Relaxed surfaces of Ge (C2/m)

Miller indices refer to the conventional cell with roughly a = 13.0 Å, b = 4.0 Å, c = 40.8 Å, beta = 95.2°. A slab's termination, or an adsorbate's site, needn't be the most stable one. Unless it was free, the lattice is the bulk crystal's, which may come from another functional.

A (10-2) slab (Ge184), relaxed in r2SCAN+rVV10 with the first 68 atoms held:
184
Lattice="8.0037 0 0 0 46.3358 0 0 0 25.2542" pbc="T T F"
Ge 2.001 32.766 10.603
Ge 6.003 32.766 10.603
Ge 2.001 13.364 10.737
Ge 6.003 13.364 10.737
Ge 0 11.968 10.844
Ge 4.002 11.968 10.844
Ge 0 28.524 10.857
Ge 4.002 28.524 10.857
Ge 2.001 27.135 10.998
Ge 6.003 27.135 10.998
Ge 2.001 7.721 11.109
Ge 6.003 7.721 11.109
Ge 0 6.322 11.221
Ge 4.002 6.322 11.221
Ge 2.001 2.064 11.495
Ge 6.003 2.064 11.495
Ge 0 0.666 11.605
Ge 4.002 0.666 11.605
Ge 2.001 42.746 11.877
Ge 6.003 42.746 11.877
Ge 0 41.348 11.989
Ge 4.002 41.348 11.989
Ge 0 24.289 12.159
Ge 4.002 24.289 12.159
Ge 2.001 20.728 12.305
Ge 6.003 20.728 12.305
Ge 2.001 37.096 12.257
Ge 6.003 37.096 12.257
Ge 0 35.699 12.367
Ge 4.002 35.699 12.367
Ge 0 16.307 12.498
Ge 4.002 16.307 12.498
Ge 2.001 14.905 12.604
Ge 6.003 14.905 12.604
Ge 2.001 31.431 12.65
Ge 6.003 31.431 12.65
Ge 0 30.029 12.756
Ge 4.002 30.029 12.756
Ge 0 10.636 12.887
Ge 4.002 10.636 12.887
Ge 2.001 25.608 12.949
Ge 6.003 25.608 12.949
Ge 2.001 9.24 12.997
Ge 6.003 9.24 12.997
Ge 0 22.047 13.096
Ge 4.002 22.047 13.096
Ge 0 4.988 13.266
Ge 4.002 4.988 13.266
Ge 2.001 3.59 13.377
Ge 6.003 3.59 13.377
Ge 0 45.67 13.649
Ge 4.002 45.67 13.649
Ge 2.001 44.272 13.759
Ge 6.003 44.272 13.759
Ge 0 40.014 14.033
Ge 4.002 40.014 14.033
Ge 2.001 38.615 14.145
Ge 6.003 38.615 14.145
Ge 2.001 19.201 14.256
Ge 6.003 19.201 14.256
Ge 0 17.812 14.397
Ge 4.002 17.812 14.397
Ge 0 34.367 14.41
Ge 4.002 34.367 14.41
Ge 2.001 32.972 14.518
Ge 6.003 32.972 14.518
Ge 2.001 13.569 14.651
Ge 6.003 13.569 14.651
Ge 0 28.394 6.599
Ge 4.002 28.394 6.599
Ge 2.001 7.633 6.832
Ge 6.003 7.633 6.832
Ge 2.001 1.984 7.202
Ge 6.003 1.984 7.202
Ge 2.001 27.278 7.482
Ge 6.003 27.278 7.482
Ge 2.001 42.678 7.568
Ge 6.003 42.678 7.568
Ge 0 6.525 7.715
Ge 4.002 6.525 7.715
Ge 2.001 37.042 7.939
Ge 6.003 37.042 7.939
Ge 0 0.844 8.063
Ge 4.002 0.844 8.063
Ge 0 16.362 8.291
Ge 4.002 16.362 8.291
Ge 0 41.53 8.432
Ge 4.002 41.53 8.432
Ge 2.001 20.725 8.461
Ge 6.003 20.725 8.461
Ge 0 29.801 8.679
Ge 4.002 29.801 8.679
Ge 2.001 31.198 8.743
Ge 6.003 31.198 8.743
Ge 0 35.874 8.772
Ge 4.002 35.874 8.772
Ge 2.001 9.014 8.941
Ge 6.003 9.014 8.941
Ge 0 10.448 8.929
Ge 4.002 10.448 8.929
Ge 2.001 15.186 9.126
Ge 6.003 15.186 9.126
Ge 2.001 25.524 9.096
Ge 6.003 25.524 9.096
Ge 0 21.869 9.212
Ge 4.002 21.869 9.212
Ge 0 4.729 9.329
Ge 4.002 4.729 9.329
Ge 2.001 3.294 9.36
Ge 6.003 3.294 9.36
Ge 0 24.259 9.659
Ge 4.002 24.259 9.659
Ge 2.001 43.972 9.735
Ge 6.003 43.972 9.735
Ge 0 45.411 9.712
Ge 4.002 45.411 9.712
Ge 2.001 38.329 10.109
Ge 6.003 38.329 10.109
Ge 0 39.764 10.093
Ge 4.002 39.764 10.093
Ge 0 17.687 10.441
Ge 4.002 17.687 10.441
Ge 2.001 19.161 10.394
Ge 6.003 19.161 10.394
Ge 0 34.151 10.461
Ge 4.002 34.151 10.461
Ge 0 12.185 14.793
Ge 4.002 12.185 14.793
Ge 0 28.649 14.813
Ge 4.002 28.649 14.813
Ge 2.001 27.175 14.861
Ge 6.003 27.175 14.861
Ge 2.001 8.007 15.145
Ge 6.003 8.007 15.145
Ge 0 6.572 15.161
Ge 4.002 6.572 15.161
Ge 0 0.925 15.542
Ge 4.002 0.925 15.542
Ge 2.001 2.364 15.52
Ge 6.003 2.364 15.52
Ge 0 22.077 15.595
Ge 4.002 22.077 15.595
Ge 0 41.607 15.926
Ge 4.002 41.607 15.926
Ge 2.001 43.042 15.895
Ge 6.003 43.042 15.895
Ge 0 24.467 16.042
Ge 4.002 24.467 16.042
Ge 2.001 31.149 16.128
Ge 6.003 31.149 16.128
Ge 2.001 20.812 16.158
Ge 6.003 20.812 16.158
Ge 0 35.888 16.325
Ge 4.002 35.888 16.325
Ge 2.001 37.322 16.313
Ge 6.003 37.322 16.313
Ge 0 10.461 16.483
Ge 4.002 10.461 16.483
Ge 2.001 15.138 16.511
Ge 6.003 15.138 16.511
Ge 0 16.535 16.575
Ge 4.002 16.535 16.575
Ge 0 4.805 16.822
Ge 4.002 4.805 16.822
Ge 2.001 25.611 16.793
Ge 6.003 25.611 16.793
Ge 0 29.974 16.963
Ge 4.002 29.974 16.963
Ge 0 45.492 17.191
Ge 4.002 45.492 17.191
Ge 2.001 9.294 17.315
Ge 6.003 9.294 17.315
Ge 0 39.811 17.539
Ge 4.002 39.811 17.539
Ge 2.001 3.658 17.686
Ge 6.003 3.658 17.686
Ge 2.001 19.058 17.773
Ge 6.003 19.058 17.773
Ge 2.001 44.351 18.052
Ge 6.003 44.351 18.052
Ge 2.001 38.703 18.422
Ge 6.003 38.703 18.422
Ge 0 17.942 18.655
Ge 4.002 17.942 18.655
